Relaxed point defects in Ag2CuPS4 (I-4)

Each is one defect in a periodic cell, named by the atoms that it adds and removes. Nearby atoms may have rearranged, and its site needn't be the most stable one. Unless it was free, the lattice is the bulk crystal's, which may come from another functional.

One S vacancy (Ag12Cu6P6S23, charge +2), relaxed in r2SCAN:
47
Lattice="-8.4672 2.8224 -5.0021 -2.8224 8.4672 5.0021 2.8224 8.4672 -5.0021" pbc="T T T"
P -2.827 11.22 -7.507
Ag -5.674 8.463 -7.438
S -7.185 6.754 -6.307
S -4.016 10.03 -6.286
S -7.121 12.343 -6.336
Cu -5.868 10.754 -5.396
Ag -8.361 8.595 -5.029
Cu -5.713 16.848 -4.973
Cu -5.838 5.647 -4.893
Ag -2.78 8.449 -4.725
S -0.939 9.757 -3.765
S -4.631 7.184 -3.655
S 1.146 7.154 -3.742
S -6.802 15.396 -3.671
S -6.8 4.056 -3.619
S -6.762 9.9 -3.578
Ag -2.854 5.556 -2.464
Ag -8.511 5.717 -2.503
P 0.055 8.421 -2.542
P -5.669 8.529 -2.47
Ag -2.856 16.898 -2.503
Ag -8.567 11.361 -2.374
P -5.778 14.217 -2.342
Ag -2.507 10.918 -2.164
S -1.273 1.728 -1.398
S -1.314 7.383 -1.39
S -1.373 13.045 -1.42
S -4.348 3.789 -1.267
S -6.96 7.402 -1.286
S -10.007 9.502 -1.308
S -4.415 9.619 -1.223
S -7.048 13.107 -1.184
S -4.412 15.272 -1.235
Ag -5.249 5.839 -0.38
Ag 0.018 11.323 -0.165
Cu -2.826 14.179 -0.058
Cu -2.673 2.834 -0.012
Cu -2.775 8.535 -0.045
Ag -5.71 11.382 0.07
S -1.692 4.423 1.228
S -3.888 7.016 1.315
S -7.399 9.965 1.271
S -1.668 10.043 1.268
S -3.871 12.611 1.265
P -2.828 5.651 2.441
P -2.808 11.298 2.438
Ag -2.796 8.483 4.909

One S vacancy (Ag12Cu6P6S23, charge -2), relaxed in r2SCAN:
47
Lattice="-8.4672 2.8224 -5.0021 -2.8224 8.4672 5.0021 2.8224 8.4672 -5.0021" pbc="T T T"
Ag -5.437 8.816 -7.063
S -7.246 12.518 -6.501
S -7.215 6.766 -6.319
S -3.849 10.661 -5.881
Cu -5.938 11.047 -5.483
Ag -2.811 8.448 -5.157
Ag -8.355 8.712 -5.141
Ag -8.414 14.329 -5.037
Cu -5.784 5.722 -4.886
Cu -5.544 16.508 -4.713
Ag -4.351 12.919 -4.283
S -0.894 9.755 -4.027
S -4.753 7.501 -3.898
S 1.299 7.182 -3.719
S -6.824 10.116 -3.724
S -6.821 4.199 -3.568
S -6.982 15.403 -3.283
Ag -3.073 15.601 -3.147
Ag -3.004 5.932 -2.795
P 0.06 8.512 -2.714
Ag -2.526 11.2 -2.609
P -5.51 3.045 -2.469
P -5.802 8.682 -2.493
P -5.796 13.894 -2.373
Ag -8.614 11.356 -2.295
Ag -8.376 6.02 -2.169
S -1.314 7.466 -1.577
S -1.284 1.664 -1.529
S -4.273 9.834 -1.491
S -1.25 13.082 -1.54
S -4.187 4.192 -1.393
S -9.817 9.354 -1.191
S -4.423 15.041 -1.186
S -7.059 12.951 -1.009
S -6.765 6.629 -0.446
Ag -11.072 11.366 -0.25
Cu -2.636 3.007 -0.232
Cu -2.761 8.716 -0.204
Cu -2.658 14.124 0.015
Ag -5.676 11.123 0.185
S -3.538 6.915 1.097
S -1.482 4.336 1.236
S -3.84 12.594 1.243
S -1.628 10.063 1.254
S -7.496 9.961 1.487
P -2.594 5.67 2.378
P -2.795 11.31 2.449

One S vacancy (Ag12Cu6P6S23, charge +1, atomic moments summing to 0.8 μB), relaxed in r2SCAN:
47
Lattice="-8.4672 2.8224 -5.0021 -2.8224 8.4672 5.0021 2.8224 8.4672 -5.0021" pbc="T T T"
P -2.838 11.244 -7.506
Ag -5.701 14.183 -7.482
Ag -5.666 8.485 -7.408
S -7.21 6.743 -6.292
S -7.15 12.331 -6.326
S -4.012 10.086 -6.25
Cu -5.917 10.72 -5.4
Ag -8.397 8.586 -5.036
Cu -5.72 16.87 -4.956
Cu -5.766 5.646 -4.937
Ag -2.789 8.403 -4.787
S -0.969 9.749 -3.767
S 1.135 7.143 -3.725
S -4.646 7.201 -3.657
S -6.792 4.096 -3.618
S -6.789 9.873 -3.573
S -6.81 15.422 -3.644
P 0.043 8.429 -2.554
Ag -2.851 5.576 -2.493
P -5.688 8.52 -2.458
P -5.675 14.092 -2.491
Ag -2.897 16.876 -2.492
Ag -8.537 11.412 -2.349
Ag -2.443 10.883 -2.085
S -1.289 1.7 -1.401
S -1.324 7.384 -1.395
S -1.352 13.059 -1.393
S -4.335 3.815 -1.282
S -6.964 7.395 -1.261
S -9.988 9.534 -1.325
S -4.414 15.244 -1.273
S -4.426 9.627 -1.227
S -7.004 13.099 -1.219
Ag -5.196 5.884 -0.414
Cu -2.777 8.549 -0.058
Ag 0.04 11.342 -0.115
Cu -2.848 14.165 -0.056
Cu -2.687 2.822 -0.03
Ag -5.727 11.391 0.055
S -1.708 4.405 1.245
S -3.871 7.023 1.325
S -7.416 9.987 1.276
S -1.68 10.042 1.274
S -3.875 12.596 1.268
P -2.818 5.658 2.458
P -2.819 11.291 2.455
Ag -2.79 8.476 4.934

One S vacancy (Ag12Cu6P6S23, charge -1, atomic moments summing to 0.7 μB), relaxed in r2SCAN:
47
Lattice="-8.4672 2.8224 -5.0021 -2.8224 8.4672 5.0021 2.8224 8.4672 -5.0021" pbc="T T T"
Ag -5.47 8.825 -7.084
Ag -5.564 14.301 -7.132
S -7.284 12.462 -6.385
S -7.177 6.749 -6.317
S -3.907 10.633 -5.882
Cu -5.975 11.014 -5.349
Ag -2.779 8.472 -5.179
Ag -8.386 8.612 -5.094
Cu -5.653 5.687 -4.947
Cu -5.686 16.639 -4.848
Ag -4.324 13.087 -4.456
S -0.894 9.751 -3.965
S -4.585 7.358 -3.822
S 1.274 7.182 -3.713
S -6.789 4.234 -3.599
S -6.794 9.934 -3.622
S -6.967 15.473 -3.367
Ag -3.074 15.798 -3.266
Ag -2.861 5.707 -2.704
P 0.047 8.478 -2.665
P -5.64 8.558 -2.489
Ag -2.509 11.138 -2.518
P -5.727 13.992 -2.507
P -5.553 3.057 -2.432
Ag -8.596 11.353 -2.297
S -1.318 1.698 -1.541
S -1.292 7.414 -1.516
S -1.304 13.099 -1.53
S -4.269 9.749 -1.404
S -4.308 4.205 -1.256
S -4.381 15.113 -1.298
S -9.914 9.439 -1.222
S -6.95 12.962 -1.158
S -6.795 6.992 -0.635
Cu -2.656 3.019 -0.219
Ag -11.16 11.421 -0.193
Cu -2.708 8.668 -0.135
Ag 0.011 11.538 -0.045
Cu -2.718 14.156 -0.014
Ag -5.705 11.14 0.196
S -3.572 6.854 1.034
S -3.829 12.586 1.217
S -1.508 4.294 1.3
S -1.618 10.062 1.269
S -7.522 10.013 1.505
P -2.646 5.652 2.376
P -2.784 11.312 2.456

One Ag vacancy (Ag11Cu6P6S24, charge -1), loosely relaxed in r2SCAN:
47
Lattice="-8.4672 2.8224 -5.0021 -2.8224 8.4672 5.0021 2.8224 8.4672 -5.0021" pbc="T T T"
Ag -5.622 11.33 -9.914
Ag -5.647 8.46 -7.514
S -7.139 12.407 -6.395
S -7.165 6.739 -6.288
S -4.111 10.192 -6.342
Cu -5.652 11.315 -5.06
Ag -8.432 14.097 -5.061
Cu -5.635 5.622 -4.987
Ag -2.809 8.488 -5.006
Ag -8.486 8.458 -4.928
Cu 0.016 11.318 -4.94
S 1.065 7.149 -3.692
S -4.546 7.193 -3.711
S -1.067 9.728 -3.69
S -6.689 9.781 -3.719
S -4.556 12.832 -3.73
S -6.712 15.413 -3.724
S -6.723 4.158 -3.615
P -5.641 2.827 -2.533
Ag -2.871 5.622 -2.488
P -5.649 8.465 -2.497
P 0.019 8.454 -2.464
Ag -8.473 11.242 -2.515
Ag -2.785 11.31 -2.54
P -5.647 14.107 -2.532
S -6.978 7.352 -1.441
S -1.286 1.749 -1.279
S -4.341 3.878 -1.282
S -1.315 7.347 -1.319
S -10.034 9.582 -1.286
S -4.322 9.583 -1.34
S -6.949 13.017 -1.345
S -1.311 13.038 -1.319
S -4.366 15.191 -1.314
Ag -5.659 5.695 -0.075
Cu -8.437 8.459 -0.078
Cu -2.829 8.465 -0.007
Ag -5.643 11.292 -0.007
Cu -2.846 14.102 -0.007
S -3.924 6.943 1.315
S -7.37 9.968 1.298
S -1.729 10.005 1.306
S -3.902 12.569 1.33
S -1.698 4.318 1.413
P -2.813 5.631 2.479
Ag -5.635 8.481 2.511
P -2.809 11.282 2.523

One Cu vacancy (Ag12Cu5P6S24, charge -1), relaxed in r2SCAN:
47
Lattice="-8.4672 2.8224 -5.0021 -2.8224 8.4672 5.0021 2.8224 8.4672 -5.0021" pbc="T T T"
Ag -5.642 11.289 -9.974
P -2.819 11.27 -7.508
Ag -5.606 8.583 -7.419
Ag -5.695 13.998 -7.436
S -7.196 6.777 -6.317
S -4.145 10.367 -6.276
S -7.166 12.247 -6.251
Ag -8.388 14.088 -5.053
Cu -5.666 5.681 -5.031
Ag -2.926 8.543 -5.049
Cu -0.005 11.272 -4.998
Cu -5.643 16.914 -5.004
Ag -8.443 8.559 -4.927
Ag -2.844 14.019 -4.932
S -4.709 12.814 -3.751
S -6.694 4.117 -3.719
S -4.556 7.146 -3.68
S 1.053 7.183 -3.705
S -6.586 9.76 -3.738
S -1.12 9.764 -3.688
S -6.76 15.447 -3.649
Ag -8.355 11.216 -2.577
Ag -2.942 11.34 -2.572
Ag -2.801 5.624 -2.525
P -5.666 8.441 -2.506
P -0.009 8.493 -2.488
P -5.642 14.119 -2.517
P 0.013 14.089 -2.497
Ag -2.828 16.92 -2.504
S -1.288 1.732 -1.325
S -4.315 3.915 -1.339
S -6.946 7.33 -1.309
S -1.326 7.366 -1.343
S -4.359 9.519 -1.283
S -9.988 9.559 -1.315
S -1.3 13.002 -1.322
S -6.964 13.055 -1.322
S -4.388 15.238 -1.285
Ag -5.639 11.324 -0.054
Cu -2.814 8.455 0.014
Cu -2.837 14.129 -0.034
S -1.714 4.337 1.312
S -3.9 6.902 1.306
S -7.363 10.002 1.28
S -1.703 9.984 1.318
S -3.875 12.56 1.281
P -2.798 11.28 2.493

One P vacancy (Ag12Cu6P5S24, charge -5), loosely relaxed in r2SCAN:
47
Lattice="-8.4672 2.8224 -5.0021 -2.8224 8.4672 5.0021 2.8224 8.4672 -5.0021" pbc="T T T"
Ag -5.641 11.323 -9.955
P -2.957 11.205 -7.453
Ag -6.291 14.542 -6.57
S -7.128 6.691 -6.264
S -4.137 9.986 -6.315
S -7.254 12.169 -6.01
Ag -2.698 8.285 -4.866
Cu -5.446 11.208 -4.942
Ag -3.197 14.09 -4.857
Cu -6.196 17.205 -4.926
Cu -5.95 5.314 -4.795
S -6.512 15.221 -4.035
S -4.681 7.251 -3.696
S -0.761 9.702 -3.731
S -6.764 9.756 -3.629
S 1.321 7.055 -3.484
S -4.451 12.543 -3.505
Ag -3.328 4.957 -3.359
S -7.051 4.172 -3.271
Ag -2.774 10.886 -3.13
Ag -8.129 16.521 -2.711
P 0.129 8.362 -2.414
P -5.643 8.489 -2.417
Ag -7.896 11.568 -2.265
Ag -2.617 16.886 -2.193
S -10.018 9.818 -1.566
S -1.391 13.175 -1.552
S -1.379 7.258 -1.535
S -1.239 1.798 -1.397
S -4.249 15.35 -1.387
S -4.424 3.887 -1.311
S -4.285 9.574 -1.268
S -6.923 7.564 -1.161
S -6.933 13.349 -0.911
Ag -5.663 11.347 -0.298
Cu -2.739 2.957 -0.082
Ag 0.012 5.715 -0.086
Cu -2.635 8.489 -0.072
Cu -2.686 14.524 -0.12
Ag -0.23 11.711 0.095
S -3.864 6.898 1.051
S -3.661 12.6 1.152
S -1.648 4.37 1.341
S -1.586 9.969 1.324
S -7.551 10.067 1.259
P -2.848 5.745 2.382
P -2.72 11.326 2.415

One P vacancy (Ag12Cu6P5S24, charge -4, atomic moments summing to 0.8 μB), relaxed in r2SCAN:
47
Lattice="-8.4672 2.8224 -5.0021 -2.8224 8.4672 5.0021 2.8224 8.4672 -5.0021" pbc="T T T"
P -2.943 11.215 -7.426
Ag -6.232 14.638 -6.497
S -7.12 6.659 -6.264
S -4.121 10.054 -6.207
S -7.268 12.244 -6.089
Ag -8.367 8.572 -5.061
Ag -3.061 14.086 -5.106
Cu -5.937 5.105 -4.966
Ag -2.663 8.21 -4.926
Cu -5.455 11.344 -4.92
Cu -6.257 17.112 -4.86
S -6.555 15.161 -3.926
S -4.69 7.306 -3.74
S -0.853 9.688 -3.749
S -6.762 9.881 -3.589
S -4.355 12.688 -3.619
S 1.309 7.088 -3.525
Ag -3.356 4.982 -3.45
S -7.019 4.15 -3.303
Ag -2.729 11.051 -2.833
Ag -8.156 16.607 -2.698
P -5.611 8.568 -2.459
P 0.112 8.377 -2.444
Ag -8.197 11.631 -2.169
Ag -2.495 16.769 -2.241
S -1.365 13.144 -1.561
S -1.347 7.265 -1.516
S -10.02 9.769 -1.503
S -1.273 1.799 -1.42
S -4.178 15.285 -1.418
S -4.356 3.889 -1.348
S -4.277 9.653 -1.265
S -6.869 7.636 -1.169
S -6.836 13.299 -0.967
Ag -5.951 11.142 -0.197
Cu -2.66 8.502 -0.097
Ag -0.021 0.083 0.015
Cu -2.75 2.923 -0.032
Cu -2.748 14.371 -0.038
Ag -0.232 11.709 0.089
S -3.823 6.884 1.038
S -3.698 12.563 1.138
S -1.607 4.365 1.337
S -1.599 9.963 1.311
S -7.598 9.934 1.37
P -2.816 5.721 2.368
P -2.73 11.326 2.415

One interstitial S atom (Ag12Cu6P6S25, charge -2), loosely relaxed in r2SCAN:
49
Lattice="-8.4672 2.8224 -5.0021 -2.8224 8.4672 5.0021 2.8224 8.4672 -5.0021" pbc="T T T"
Ag -5.841 8.753 -7.475
P -2.933 11.333 -7.54
S -6.901 6.789 -6.536
S -4.203 10.221 -6.309
S -7.181 12.429 -6.302
Cu -0.083 10.409 -5.75
Ag -8.239 8.405 -5.178
Ag -2.742 8.581 -5.06
Cu -5.619 5.687 -5.044
Cu -5.724 11.276 -4.958
Cu -5.676 16.662 -5.023
S 1.09 7.427 -3.822
S -4.574 12.85 -3.766
S -4.509 7.212 -3.724
S -1.065 9.883 -3.695
S -6.782 9.772 -3.596
S -6.77 15.354 -3.584
S -6.748 4.341 -3.519
Ag -2.868 11.373 -2.559
Ag -3.006 5.527 -2.489
Ag -8.69 5.859 -2.535
P -5.601 8.489 -2.505
P -0.034 8.539 -2.51
P -5.708 13.999 -2.481
Ag -8.71 11.312 -2.411
Ag -3.675 16.863 -2.4
S -4.266 9.543 -1.365
S -6.86 7.331 -1.305
S -1.263 7.389 -1.325
S -6.982 12.87 -1.316
S -1.287 12.999 -1.329
S -4.353 3.703 -1.235
S -10.026 9.48 -1.219
S -4.453 14.985 -1.148
S -0.724 2.346 -0.382
Ag -5.39 5.656 -0.084
Ag -11.068 11.368 -0.124
Cu -2.793 8.436 0.044
Ag -5.341 11.514 -0.04
Ag -0.037 11.287 0.066
Cu -2.587 14.146 0.059
S -7.777 10.139 1.031
S -1.827 4.545 1.199
S -1.784 10.034 1.318
S -3.982 7.046 1.452
S -3.756 12.899 1.506
S -4.879 10.129 2.077
P -2.864 5.694 2.466
P -3.037 11.216 2.617

One interstitial S atom (Ag12Cu6P6S25, charge -1, atomic moments summing to 0.8 μB), loosely relaxed in r2SCAN:
49
Lattice="-8.4672 2.8224 -5.0021 -2.8224 8.4672 5.0021 2.8224 8.4672 -5.0021" pbc="T T T"
Ag -5.819 8.749 -7.486
P -2.931 11.34 -7.537
S -6.947 6.825 -6.498
S -4.18 10.221 -6.31
S -7.177 12.432 -6.308
Cu -0.062 10.46 -5.693
Ag -8.306 8.441 -5.129
Ag -2.749 8.556 -5.054
Cu -5.637 5.694 -5.042
Cu -5.713 11.276 -4.971
Cu -5.67 16.65 -5.017
S 1.109 7.423 -3.828
S -4.523 7.228 -3.719
S -1.075 9.875 -3.699
S -4.581 12.839 -3.746
S -6.776 9.78 -3.6
S -6.782 15.357 -3.579
S -6.753 4.34 -3.521
Ag -2.983 5.546 -2.513
Ag -8.683 5.859 -2.548
P -5.621 8.492 -2.492
P -0.012 8.536 -2.517
Ag -2.88 11.351 -2.526
P -5.706 14.01 -2.477
Ag -3.671 16.822 -2.515
Ag -8.686 11.323 -2.409
S -1.278 7.404 -1.357
S -6.866 7.315 -1.304
S -9.989 9.455 -1.261
S -4.315 9.565 -1.313
S -6.978 12.893 -1.301
S -1.283 12.998 -1.349
S -4.363 3.738 -1.247
S -4.44 15.008 -1.159
S -0.697 2.271 -0.435
Ag -11.013 11.302 -0.099
Ag -5.443 5.649 -0.013
Cu -2.787 8.446 0.035
Ag -0.03 11.297 0.043
Ag -5.456 11.445 0.048
Cu -2.579 14.17 0.024
S -7.769 10.142 1.024
S -1.84 4.499 1.172
S -1.78 10.042 1.319
S -3.952 7.042 1.435
S -3.748 12.884 1.437
S -4.887 10.173 2.191
P -2.849 5.676 2.45
P -2.968 11.264 2.589

One interstitial S atom (Ag12Cu6P6S25, charge -3, atomic moments summing to 0.7 μB), loosely relaxed in r2SCAN:
49
Lattice="-8.4672 2.8224 -5.0021 -2.8224 8.4672 5.0021 2.8224 8.4672 -5.0021" pbc="T T T"
Ag -5.847 8.762 -7.494
Ag -5.878 14.306 -7.524
S -6.867 6.855 -6.465
S -4.203 10.234 -6.334
S -7.185 12.423 -6.305
Cu -0.097 10.401 -5.76
Ag -8.276 8.439 -5.171
Ag -2.77 8.586 -5.062
Cu -5.583 5.701 -5.038
Cu -5.728 11.271 -4.962
Cu -5.653 16.66 -4.993
S 1.139 7.472 -3.861
S -4.57 12.833 -3.76
S -4.471 7.208 -3.687
S -1.067 9.87 -3.698
S -6.763 9.772 -3.582
S -6.787 15.324 -3.614
S -6.72 4.387 -3.492
P -5.747 2.896 -2.536
Ag -3.017 5.474 -2.55
P -5.576 8.487 -2.483
P -0.018 8.522 -2.527
Ag -8.667 11.211 -2.492
Ag -2.866 11.343 -2.55
P -5.721 13.99 -2.486
Ag -3.79 16.9 -2.438
S -1.26 7.365 -1.38
S -6.857 7.331 -1.294
S -4.262 9.542 -1.32
S -6.994 12.862 -1.329
S -1.333 13.028 -1.331
S -4.336 3.707 -1.216
S -10.044 9.465 -1.177
S -4.46 14.995 -1.183
S -0.754 2.357 -0.275
Ag -10.98 11.454 -0.22
Ag -5.401 5.65 -0.059
Cu -2.762 8.411 0.041
Ag -0.091 11.308 0.021
Ag -5.366 11.497 -0.008
Cu -2.589 14.191 0.098
S -7.8 10.184 1.002
S -1.83 4.553 1.235
S -1.691 9.939 1.296
S -3.981 7.051 1.456
S -3.807 12.925 1.454
S -4.875 10.06 2.11
P -2.876 5.703 2.481
P -3.046 11.195 2.655

One interstitial Ag atom (Ag13Cu6P6S24, charge +1), loosely relaxed in r2SCAN:
49
Lattice="-8.4672 2.8224 -5.0021 -2.8224 8.4672 5.0021 2.8224 8.4672 -5.0021" pbc="T T T"
Ag -7.061 8.398 -7.486
Ag -5.662 14.06 -7.502
S -7.273 12.439 -6.319
S -4.096 10.406 -6.209
S -7.368 6.516 -6.104
Cu -5.534 5.659 -5.02
Ag -2.816 8.491 -5.041
Cu -5.806 11.358 -4.993
Ag -2.902 14.133 -4.986
S -6.639 15.13 -3.964
S 0.976 7.413 -3.903
S -6.677 4.171 -3.687
S -4.541 7.199 -3.722
S -6.746 9.72 -3.746
S -1.185 9.873 -3.699
S -4.51 12.691 -3.669
Ag -2.788 5.661 -2.578
P -5.636 13.977 -2.553
Ag -2.916 16.776 -2.562
Ag -7.147 16.984 -2.603
P -5.589 2.922 -2.478
P -5.662 8.449 -2.524
P -0.097 8.576 -2.549
Ag -8.491 11.135 -2.509
P -0.041 14.086 -2.496
Ag -2.857 11.239 -2.381
S -1.479 1.608 -1.352
S -6.979 7.366 -1.364
S -1.346 7.418 -1.384
S -7.018 12.972 -1.406
S -4.303 4.03 -1.323
S -10.053 9.528 -1.267
S -4.415 9.53 -1.282
S -1.37 13.051 -1.299
S -4.435 15.133 -1.315
Cu -2.854 2.856 -0.027
Ag -0.142 5.727 0.032
Cu -8.446 8.512 -0.011
Cu -2.863 8.452 -0.027
Ag -5.709 11.314 -0.049
Ag -0.258 11.259 0.016
Ag -11.171 11.408 -0.047
Cu -2.891 14.092 0.05
S -1.765 4.314 1.347
S -3.913 6.898 1.28
S -7.389 10.03 1.334
S -3.94 12.493 1.311
S -1.806 9.887 1.381
P -2.951 11.14 2.542

One interstitial Cu atom (Ag12Cu7P6S24, charge +1), relaxed in r2SCAN:
49
Lattice="-8.4672 2.8224 -5.0021 -2.8224 8.4672 5.0021 2.8224 8.4672 -5.0021" pbc="T T T"
Ag -4.59 8.517 -7.606
Ag -5.648 14.09 -7.5
S -7.276 6.623 -6.26
S -7.255 12.439 -6.316
S -4.111 10.4 -6.232
Ag -2.853 8.496 -5.081
Cu -5.581 5.685 -5.025
Cu -5.797 11.358 -4.985
Ag -2.902 14.128 -4.996
Cu -5.66 16.979 -4.972
S -6.644 15.156 -3.924
S 1.048 7.269 -3.762
S -6.695 4.172 -3.702
S -4.551 7.205 -3.72
S -6.755 9.721 -3.745
S -1.126 9.789 -3.733
S -4.517 12.702 -3.657
Ag -2.826 5.672 -2.556
P -5.603 2.914 -2.49
Cu 1.223 5.523 -2.531
P -5.665 8.461 -2.521
P -0.071 8.532 -2.509
Ag -8.463 11.177 -2.503
P -5.623 13.999 -2.527
P -0.029 14.093 -2.499
Ag -2.887 16.823 -2.529
Ag -2.795 11.216 -2.439
S -1.351 7.406 -1.354
S -7.004 12.994 -1.374
S -1.413 1.644 -1.32
S -4.314 4.008 -1.317
S -6.974 7.392 -1.338
S -10.033 9.538 -1.284
S -4.394 9.549 -1.304
S -1.358 13.042 -1.313
S -4.407 15.151 -1.299
Cu -2.85 2.858 -0.019
Ag -0.092 5.683 -0.025
Cu -2.881 8.451 -0.018
Ag -5.718 11.286 -0.046
Ag -0.228 11.264 0.005
Ag -11.204 11.352 -0.015
Cu -2.874 14.083 0.06
S -1.754 4.327 1.332
S -3.922 6.901 1.291
S -7.394 10.017 1.348
S -3.956 12.501 1.305
S -1.796 9.892 1.36
P -2.93 11.16 2.504

One interstitial P atom (Ag12Cu6P7S24, charge +3), loosely relaxed in r2SCAN:
49
Lattice="-8.4672 2.8224 -5.0021 -2.8224 8.4672 5.0021 2.8224 8.4672 -5.0021" pbc="T T T"
Ag -5.051 8.982 -7.824
S -7.279 6.694 -6.507
S -3.966 10.395 -6.19
S -7.186 12.462 -6.235
Cu -5.742 5.688 -5.093
Ag -8.425 8.375 -4.979
Ag -2.773 8.465 -5
Cu -5.67 11.34 -4.971
Cu -0.069 11.287 -5.023
Ag -8.412 19.691 -4.985
Ag -8.489 13.969 -4.748
S -4.624 7.213 -3.836
S -6.75 9.756 -3.764
S -6.742 4.151 -3.726
S -1.094 9.779 -3.658
S -4.536 12.815 -3.661
S -6.539 15.38 -3.681
S 1.085 7.257 -3.603
P -5.667 8.461 -2.578
P -5.561 2.94 -2.515
Ag -8.456 5.683 -2.507
Ag -2.892 5.871 -2.545
Ag -8.427 11.243 -2.529
Ag -2.851 11.283 -2.542
Ag -2.982 16.847 -2.464
P -0.061 8.547 -2.396
P -5.561 14.038 -2.39
S -4.237 4.035 -1.386
S -4.338 9.537 -1.398
S -1.261 12.925 -1.392
S -1.407 1.597 -1.254
S -6.921 7.389 -1.343
S -1.276 7.352 -1.263
S -10 9.534 -1.345
S -7 13.03 -1.332
S -4.276 15.083 -1.126
Ag -5.76 11.179 -0.17
Ag -5.666 5.617 -0.051
Cu -2.956 8.325 -0.073
Cu -8.438 8.518 -0.047
Cu -2.785 13.884 0.244
S -1.745 4.325 1.251
S -3.989 6.899 1.332
S -1.909 9.827 1.285
S -7.388 10.01 1.329
S -4.157 12.437 1.35
P -1.039 13.021 1.519
P -2.814 5.627 2.437
P -3.072 11.076 2.452

One interstitial P atom (Ag12Cu6P7S24, charge +1), loosely relaxed in r2SCAN:
49
Lattice="-8.4672 2.8224 -5.0021 -2.8224 8.4672 5.0021 2.8224 8.4672 -5.0021" pbc="T T T"
Ag -5.579 8.514 -7.525
S -7.13 12.385 -6.464
S -7.176 6.746 -6.441
S -4.055 10.203 -6.304
Cu -5.7 5.603 -5.11
Cu -5.692 11.27 -5.098
Ag -2.861 8.391 -4.986
Cu -0.029 11.239 -5.034
Ag -8.173 19.171 -4.51
S -4.658 7.146 -3.762
S -6.77 9.767 -3.776
S -4.612 12.843 -3.813
S -6.795 15.412 -3.792
S 0.933 7.056 -3.671
S -6.62 4.088 -3.643
S -1.236 9.757 -3.634
Ag -8.488 11.451 -2.689
Ag -8.381 5.834 -2.574
Ag -2.851 5.775 -2.567
P -5.683 8.493 -2.575
P -5.69 14.128 -2.613
P -5.552 2.77 -2.503
P -0.057 8.465 -2.527
Ag -2.889 11.464 -2.511
P -1.521 1.79 -1.693
S -9.95 9.67 -1.476
S -4.368 9.591 -1.425
S -6.954 13.034 -1.4
S -4.417 15.261 -1.434
S -4.27 3.92 -1.33
S -6.951 7.445 -1.317
S -1.3 7.38 -1.29
S -1.278 13.115 -1.332
Ag 0.057 11.245 -0.165
Cu -2.92 14.164 -0.178
Ag -5.65 5.647 -0.056
Ag 0.009 5.579 -0.059
Cu -8.579 8.51 -0.075
Cu -2.867 8.48 -0.135
Ag -5.665 11.272 -0.078
S -0.866 1.656 0.164
S -1.792 10.072 1.099
S -3.986 12.692 1.148
S -3.937 6.991 1.208
S -7.381 9.955 1.235
S -1.816 4.438 1.259
P -2.803 11.435 2.257
P -2.858 5.732 2.443
Ag -5.627 8.387 2.392

One interstitial P atom (Ag12Cu6P7S24, charge +2, atomic moments summing to 0.7 μB), loosely relaxed in r2SCAN:
49
Lattice="-8.4672 2.8224 -5.0021 -2.8224 8.4672 5.0021 2.8224 8.4672 -5.0021" pbc="T T T"
Ag -4.97 8.995 -7.81
S -7.294 6.679 -6.482
S -7.235 12.477 -6.256
S -3.941 10.41 -6.174
Cu -5.693 5.667 -5.13
Ag -2.726 8.424 -5.06
Ag -8.45 8.387 -4.998
Cu -5.705 11.341 -5.03
Cu -0.082 11.294 -5.013
Ag -8.397 19.657 -4.938
Ag -8.469 13.964 -4.647
S -4.623 7.225 -3.869
S -6.751 9.751 -3.789
S -6.466 15.3 -3.751
S -6.711 4.155 -3.737
S 0.977 7.325 -3.686
S -4.482 12.712 -3.664
S -1.184 9.846 -3.638
P -5.674 8.458 -2.596
Ag -8.428 11.261 -2.573
P -5.548 2.946 -2.508
Ag -8.477 5.65 -2.506
Ag -2.902 5.912 -2.549
P -5.524 13.992 -2.461
P -0.103 8.572 -2.448
Ag -2.809 11.337 -2.399
Ag -2.998 16.843 -2.412
S -4.229 4.055 -1.394
S -6.948 7.38 -1.38
S -4.368 9.515 -1.395
S -9.976 9.571 -1.372
S -6.978 13.004 -1.382
S -1.29 7.377 -1.27
S -1.188 12.967 -1.303
S -1.413 1.585 -1.215
S -4.269 15.021 -1.155
Ag -5.761 11.178 -0.18
Ag -5.688 5.625 -0.059
Cu -2.973 8.323 -0.073
Cu -8.447 8.536 -0.057
Cu -2.764 13.87 0.299
S -1.756 4.336 1.255
S -4.004 6.903 1.343
S -1.945 9.826 1.298
S -7.381 10.004 1.336
S -4.185 12.428 1.368
P -1.001 13.05 1.625
P -2.819 5.641 2.45
P -3.105 11.066 2.46

S in place of one Ag atom (Ag11Cu6P6S25, charge +3), loosely relaxed in r2SCAN:
48
Lattice="-8.4672 2.8224 -5.0021 -2.8224 8.4672 5.0021 2.8224 8.4672 -5.0021" pbc="T T T"
Ag -5.601 8.66 -7.694
S -6.999 6.81 -6.447
S -4.044 10.236 -6.417
S -7.044 12.302 -6.365
Cu -5.533 5.671 -5.093
Ag -8.235 14.06 -5.128
Ag -2.805 8.578 -5.018
Cu -5.544 11.201 -4.987
Ag -8.334 8.22 -4.856
S 2.04 8.751 -4.767
Cu -0.281 11.223 -4.757
S -6.538 4.139 -3.751
S 0.893 7.236 -3.845
S -4.556 12.92 -3.837
S -4.499 7.187 -3.741
S -6.682 9.741 -3.677
S -6.739 15.458 -3.723
S -1.326 9.78 -3.364
Ag -2.956 16.727 -2.653
Ag -8.337 5.62 -2.63
P -5.691 14.097 -2.581
P -5.526 2.867 -2.549
P -5.605 8.425 -2.516
Ag -8.575 11.203 -2.542
Ag -2.868 5.775 -2.408
P 0.083 14.082 -2.399
P -0.111 8.521 -2.339
Ag -3.199 11.469 -2.289
S -6.92 7.325 -1.353
S -6.97 12.953 -1.45
S -4.232 3.925 -1.298
S -1.25 12.946 -1.28
S -4.462 15.184 -1.301
S -1.161 7.242 -1.158
S -9.978 9.547 -1.214
S -4.321 9.453 -1.239
S -1.842 1.365 -1.038
Ag -5.554 11.357 -0.172
Cu -2.888 14.032 -0.214
Ag -5.47 5.722 0.022
Cu -2.764 8.342 0.022
Cu -8.359 8.512 0.009
S -1.652 10.035 1.139
S -1.756 4.288 1.349
S -7.226 10.041 1.267
S -3.896 12.64 1.304
S -3.829 6.95 1.423
P -2.546 11.462 2.249
